Relaxed structures: P4/mbm YB4(100) on Fm-3m Cu(110)

3 cells of YB4(100) on 10 of Cu(110), with [01-1] along [3-32]; the film is strained by +2.7% and +2.7% in the plane and −0.9% along its normal. The learned potential PET-MAD placed the film on the substrate, for up to three pairs of terminations. DFT then relaxed up to 6 Å on each side of the interface, with the rest of the substrate held and the rest of the film rigid, and the same atoms of each slab alone.

The interface (96 B, 100 Cu and 24 Y atoms), relaxed in r2SCAN+rVV10:
220
Lattice="-7.5718 3.5694 0 -2.5239 -10.7081 0 0 0 40.32" pbc="T T F"
Cu -3.782 -8.925 7.371
Cu -8.83 -5.356 7.371
Cu -6.306 -5.356 7.371
Cu -3.782 -5.356 7.371
Cu -8.83 -1.787 7.371
Cu -6.306 -1.787 7.371
Cu -3.782 -1.787 7.371
Cu -1.258 -1.787 7.371
Cu -6.306 1.783 7.371
Cu -3.782 1.783 7.371
Cu -7.568 -7.141 8.506
Cu -5.044 -7.141 8.506
Cu -2.52 -7.141 8.506
Cu -7.568 -3.571 8.506
Cu -5.044 -3.571 8.506
Cu -2.52 -3.571 8.506
Cu -7.568 -0.002 8.506
Cu -5.044 -0.002 8.506
Cu -2.52 -0.002 8.506
Cu -7.568 3.568 8.506
Cu -6.305 -8.923 9.804
Cu -3.781 -8.923 9.804
Cu -8.829 -5.354 9.804
Cu -6.305 -5.354 9.804
Cu -3.781 -5.354 9.804
Cu -8.829 -1.784 9.804
Cu -6.305 -1.785 9.804
Cu -3.781 -1.784 9.804
Cu -1.257 -1.784 9.804
Cu -6.305 1.785 9.804
Cu -7.57 -7.139 11.039
Cu -5.046 -7.139 11.039
Cu -2.523 -7.139 11.039
Cu -7.57 -3.57 11.039
Cu -5.046 -3.57 11.039
Cu -2.523 -3.57 11.039
Cu -7.57 0 11.039
Cu -5.046 0 11.039
Cu -2.523 0 11.039
Cu -7.57 3.569 11.039
Cu -3.786 -8.924 12.277
Cu -8.834 -5.354 12.277
Cu -6.31 -5.354 12.277
Cu -3.786 -5.354 12.277
Cu -1.262 -5.354 12.277
Cu -6.31 -1.785 12.277
Cu -3.786 -1.785 12.277
Cu -1.262 -1.785 12.277
Cu -6.31 1.785 12.277
Cu -3.786 1.785 12.277
Cu -5.067 -7.137 13.493
Cu -2.526 -7.141 13.502
Cu -7.556 -3.57 13.513
Cu -5.039 -3.561 13.532
Cu -2.509 -3.561 13.512
Cu -2.511 -0.008 13.538
Cu -7.576 -7.152 13.574
Cu -7.568 0.029 13.598
Cu -5.077 0.003 13.576
Cu -7.556 3.531 13.562
Cu -3.782 -8.905 14.732
Cu -3.796 -5.381 14.742
Cu -8.797 -5.322 14.739
Cu -8.839 -1.821 14.748
Cu -3.754 -1.769 14.737
Cu -6.276 -5.293 14.841
Cu -6.333 -1.812 14.799
Cu -3.834 1.735 14.767
Cu -1.24 -1.777 14.903
Cu -6.302 1.765 15.05
Cu -5.118 -7.212 15.905
Cu -2.564 -7.205 15.996
Cu -10.038 -6.944 16.035
Cu -2.519 -3.684 15.959
Cu -7.611 -3.571 16.029
Cu -4.966 -3.474 16.048
Cu -2.431 0.133 16.036
Cu -7.509 -7.017 16.085
Cu -5.074 -0.239 16.167
Cu -7.614 -0.106 16.174
Cu -3.237 -1.749 17.117
Cu -3.904 -5.621 17.207
Cu -1.406 -5.493 17.248
Cu -4.046 1.598 17.233
Cu -8.903 -5.274 17.308
Cu -3.977 -8.69 17.417
Cu -0.761 -1.485 17.405
Cu -6.399 -1.975 17.46
Cu -6.233 -4.789 17.611
Cu -8.579 -7.729 18.082
Cu -6.427 0.696 18.13
Cu -5.82 -7.035 18.2
Cu -1.734 -3.426 18.274
Cu -4.085 -3.604 18.374
Cu -2.374 0.041 18.614
Cu -8.015 -3.493 18.676
Cu -4.667 -0.931 18.773
Cu -2.707 -9.854 19.083
Cu -7.893 -5.784 19.424
Cu -5.886 -3.031 19.774
Y -3.241 -6.839 19.916
B -2.717 -3.947 20.026
B -6.92 1.949 19.965
B -6.006 -6.392 20.082
Y -4.136 1.577 20.115
Y -7.49 -0.884 20.165
B -3.878 -9.702 20.724
B -7.853 -3.626 20.755
B -4.713 -1.365 20.787
B -3.654 -2.729 21.01
B -0.292 -0.362 20.952
B -6.903 -5.055 21.075
B -3.881 -4.47 21.247
B -0.542 -2.063 21.215
B -8.642 -7.794 21.256
B -7.252 -6.829 21.305
B -5.222 -5.452 21.293
B -1.921 -3.016 21.254
B -2.169 -4.788 21.534
B -6.391 1.167 21.541
B -5.523 -7.187 21.589
B -4.536 -8.599 21.865
B -8.756 -2.635 21.89
B -5.402 -0.231 21.91
Y -9.263 -5.437 22.483
B -3.051 -3.558 22.519
Y -2.562 -0.71 22.482
B -7.266 2.415 22.495
B -6.384 -5.93 22.557
Y -5.892 -3.118 22.637
Y -3.771 -6.047 23.522
Y -8.038 -0.098 23.54
B -4.311 -8.904 23.555
Y -7.19 -8.428 23.552
B -8.54 -2.946 23.571
B -5.173 -0.554 23.579
B -6.618 -5.609 24.222
B -3.282 -3.256 24.202
B -7.472 2.707 24.187
B -3.425 -10.168 24.529
B -7.635 -4.213 24.54
B -4.273 -1.834 24.534
B -3.156 -8.432 24.8
B -1.79 -7.462 24.809
B -7.372 -2.471 24.817
B -6.003 -1.502 24.816
B -3.998 -0.098 24.807
B -2.629 0.869 24.796
B -4.883 -8.09 25.069
B -1.527 -5.713 25.084
B -5.728 0.241 25.09
B -5.879 -6.671 25.413
B -2.514 -4.292 25.413
B -6.721 1.657 25.413
B -4.002 -9.355 26.054
Y -8.709 -6.26 26.087
Y -5.344 -3.881 26.087
B -8.208 -3.406 26.054
Y -1.979 -1.501 26.087
B -4.843 -1.027 26.054
Y -3.238 -6.855 27.056
B -6.108 -6.382 27.089
B -2.742 -4.002 27.089
Y -7.444 -0.906 27.056
Y -4.079 1.474 27.056
B -6.949 1.947 27.089
B -3.774 -9.645 27.73
B -7.981 -3.696 27.73
B -4.616 -1.317 27.73
B -6.99 -5.112 28.062
B -3.625 -2.733 28.062
B -0.259 -0.353 28.062
B -8.626 -7.823 28.336
B -7.265 -6.859 28.336
B -5.26 -5.443 28.336
B -3.9 -4.479 28.336
B -1.895 -3.063 28.336
B -0.535 -2.1 28.336
B -5.529 -7.188 28.585
B -2.164 -4.808 28.585
B -6.371 1.141 28.585
B -4.531 -8.589 28.936
B -8.738 -2.641 28.936
B -5.372 -0.261 28.936
B -6.411 -5.939 29.557
Y -9.296 -5.423 29.588
B -3.046 -3.56 29.557
Y -5.931 -3.043 29.588
Y -2.565 -0.663 29.588
B -7.252 2.389 29.557
B -4.291 -8.933 30.607
Y -7.135 -8.486 30.61
Y -3.77 -6.106 30.61
B -8.498 -2.984 30.607
B -5.132 -0.604 30.607
Y -7.976 -0.157 30.61
B -6.617 -5.65 31.253
B -3.252 -3.27 31.253
B -7.458 2.679 31.253
B -3.405 -10.189 31.506
B -7.612 -4.24 31.506
B -4.246 -1.861 31.506
B -3.148 -8.436 31.895
B -1.777 -7.469 31.893
B -7.354 -2.487 31.895
B -5.983 -1.52 31.893
B -3.989 -0.107 31.895
B -2.618 0.859 31.893
B -4.859 -8.134 32.207
B -5.835 -6.75 32.221
B -1.494 -5.755 32.207
B -2.47 -4.37 32.221
B -5.7 0.194 32.207
B -6.676 1.578 32.221
Y -8.773 -6.166 33.011
Y -5.408 -3.787 33.011
Y -2.043 -1.407 33.011
B -3.902 -9.487 33.062
B -8.108 -3.538 33.062
B -4.743 -1.158 33.062

The strained slab of P4/mbm YB4(100) alone (96 B and 24 Y atoms), relaxed in r2SCAN+rVV10:
120
Lattice="-7.5718 3.5694 0 -2.5239 -10.7081 0 0 0 26.88" pbc="T T F"
B -5.983 -6.507 6.915
B -2.618 -4.127 6.915
B -6.824 1.822 6.915
Y -3.333 -6.706 6.954
Y -7.54 -0.756 6.953
Y -4.174 1.623 6.954
B -6.946 -5.146 7.805
B -3.581 -2.766 7.805
B -0.216 -0.387 7.805
B -3.707 -9.727 7.851
B -7.914 -3.778 7.852
B -4.548 -1.398 7.852
B -8.599 -7.839 8.101
B -7.224 -6.867 8.101
B -5.234 -5.459 8.101
B -3.859 -4.487 8.101
B -1.869 -3.08 8.101
B -8.065 1.462 8.101
B -5.503 -7.196 8.498
B -2.138 -4.816 8.498
B -6.344 1.133 8.498
B -4.519 -8.602 8.753
B -8.726 -2.653 8.752
B -5.361 -0.273 8.752
B -6.379 -5.959 9.395
Y -9.211 -5.514 9.406
B -3.014 -3.579 9.395
Y -5.845 -3.135 9.406
Y -2.479 -0.754 9.406
B -7.221 2.37 9.395
B -4.296 -8.914 10.443
Y -7.159 -8.414 10.427
Y -3.794 -6.035 10.427
B -8.502 -2.965 10.443
B -5.137 -0.585 10.443
Y -8.001 -0.086 10.427
B -6.624 -5.62 11.068
B -3.259 -3.241 11.068
B -7.466 2.708 11.068
B -3.409 -10.17 11.419
B -7.616 -4.221 11.418
B -4.25 -1.841 11.418
B -3.139 -8.43 11.667
B -1.77 -7.462 11.666
B -7.345 -2.481 11.667
B -5.977 -1.513 11.666
B -3.98 -0.102 11.667
B -2.611 0.867 11.666
B -4.868 -8.091 11.953
B -1.502 -5.711 11.953
B -5.709 0.237 11.953
B -5.862 -6.671 12.281
B -2.497 -4.292 12.281
B -6.703 1.657 12.281
B -3.984 -9.355 12.922
B -8.191 -3.406 12.922
B -4.825 -1.027 12.922
Y -8.692 -6.26 12.956
Y -5.326 -3.881 12.956
Y -1.961 -1.501 12.956
Y -3.22 -6.855 13.925
Y -7.427 -0.906 13.925
Y -4.062 1.474 13.925
B -6.09 -6.382 13.957
B -2.725 -4.003 13.957
B -6.931 1.946 13.957
B -3.757 -9.645 14.599
B -7.963 -3.696 14.599
B -4.598 -1.317 14.599
B -6.972 -5.113 14.931
B -3.607 -2.733 14.931
B -0.242 -0.353 14.931
B -8.608 -7.823 15.204
B -7.248 -6.859 15.205
B -5.243 -5.443 15.204
B -3.882 -4.479 15.205
B -1.877 -3.064 15.204
B -0.517 -2.1 15.205
B -5.512 -7.188 15.453
B -2.147 -4.808 15.453
B -6.353 1.141 15.453
B -4.513 -8.59 15.804
B -8.72 -2.641 15.804
B -5.355 -0.261 15.804
B -6.393 -5.94 16.425
B -3.028 -3.56 16.425
B -7.235 2.389 16.425
Y -9.278 -5.423 16.456
Y -5.913 -3.043 16.456
Y -2.548 -0.664 16.456
B -4.274 -8.933 17.476
Y -7.117 -8.486 17.478
Y -3.752 -6.106 17.478
B -8.48 -2.984 17.476
B -5.115 -0.604 17.476
Y -7.958 -0.157 17.478
B -6.599 -5.65 18.122
B -3.234 -3.27 18.122
B -7.441 2.679 18.122
B -3.387 -10.19 18.374
B -7.594 -4.241 18.374
B -4.229 -1.861 18.374
B -3.13 -8.436 18.764
B -9.331 -3.9 18.762
B -7.337 -2.487 18.764
B -5.965 -1.52 18.762
B -3.971 -0.107 18.764
B -2.6 0.859 18.762
B -4.841 -8.134 19.076
B -5.817 -6.75 19.09
B -1.476 -5.755 19.076
B -2.452 -4.371 19.09
B -5.683 0.194 19.076
B -6.658 1.578 19.09
B -3.884 -9.487 19.931
Y -8.756 -6.167 19.88
Y -5.391 -3.787 19.88
B -8.091 -3.538 19.931
Y -2.025 -1.407 19.88
B -4.725 -1.158 19.931
